Relaxed crystal structures

LaY2Te4 (Cmcm), relaxed in r2SCAN+rVV10:
{"group": "Cmcm", "cell": {"a": 4.342, "b": 14.316, "c": 14.895}, "sites": [["La", "4c", 0, 0.121, 0.25], ["Y", "8f", 0, 0.3683, 0.0654], ["Te", "4a", 0, 0, 0], ["Te", "4c", 0, 0.4547, 0.25], ["Te", "8f", 0, 0.2736, 0.6205]]}

YPdZn (Pnma), relaxed in r2SCAN+rVV10:
{"group": "Pnma", "cell": {"a": 6.933, "b": 4.126, "c": 8.031}, "sites": [["Y", "4c", 0.0432, 0.25, 0.1906], ["Pd", "4c", 0.2556, 0.25, 0.8839], ["Zn", "4c", 0.1394, 0.25, 0.5656]]}

YIr2In7 (I4/mmm), relaxed in r2SCAN+rVV10:
{"group": "I4/mmm", "cell": {"a": 4.541, "c": 21.606}, "sites": [["Y", "2a", 0, 0, 0], ["Ir", "4e", 0, 0, 0.1728], ["In", "2b", 0, 0, 0.5], ["In", "4d", 0, 0.5, 0.25], ["In", "8g", 0, 0.5, 0.1074]]}

In (Fm-3m), relaxed in r2SCAN+rVV10:
{"group": "Fm-3m", "cell": {"a": 4.681}, "sites": [["In", "4a", 0, 0, 0]]}

Y2CuSi (Amm2), relaxed in r2SCAN+rVV10:
{"group": "Amm2", "cell": {"a": 4.062, "b": 4.053, "c": 10.678}, "sites": [["Y", "2a", 0, 0, 0], ["Y", "2b", 0.5, 0, 0.2807], ["Cu", "2a", 0, 0, 0.7048], ["Si", "2b", 0.5, 0, 0.5697]]}

Y (Im-3m), relaxed in r2SCAN+rVV10:
{"group": "Im-3m", "cell": {"a": 4.054}, "sites": [["Y", "2a", 0, 0, 0]]}

Y2CuSi (Amm2), relaxed in LDA:
{"group": "Amm2", "cell": {"a": 3.989, "b": 3.979, "c": 10.462}, "sites": [["Y", "2a", 0, 0, 0], ["Y", "2b", 0.5, 0, 0.282], ["Cu", "2a", 0, 0, 0.706], ["Si", "2b", 0.5, 0, 0.5698]]}

Y2Mg2Os (I4/mmm), relaxed in r2SCAN+rVV10:
{"group": "I4/mmm", "cell": {"a": 3.418, "c": 20.281}, "sites": [["Y", "4e", 0, 0, 0.4191], ["Mg", "4e", 0, 0, 0.2036], ["Os", "2a", 0, 0, 0]]}

CaYIr4 (F-43m), relaxed in r2SCAN+rVV10:
{"group": "F-43m", "cell": {"a": 7.507}, "sites": [["Ca", "4a", 0, 0, 0], ["Y", "4c", 0.25, 0.25, 0.25], ["Ir", "16e", 0.6251, 0.6251, 0.6251]]}

YIr2 (Fd-3m), relaxed in r2SCAN+rVV10:
{"group": "Fd-3m", "origin": 2, "cell": {"a": 7.515}, "sites": [["Y", "8a", 0.125, 0.125, 0.125], ["Ir", "16d", 0.5, 0.5, 0.5]]}
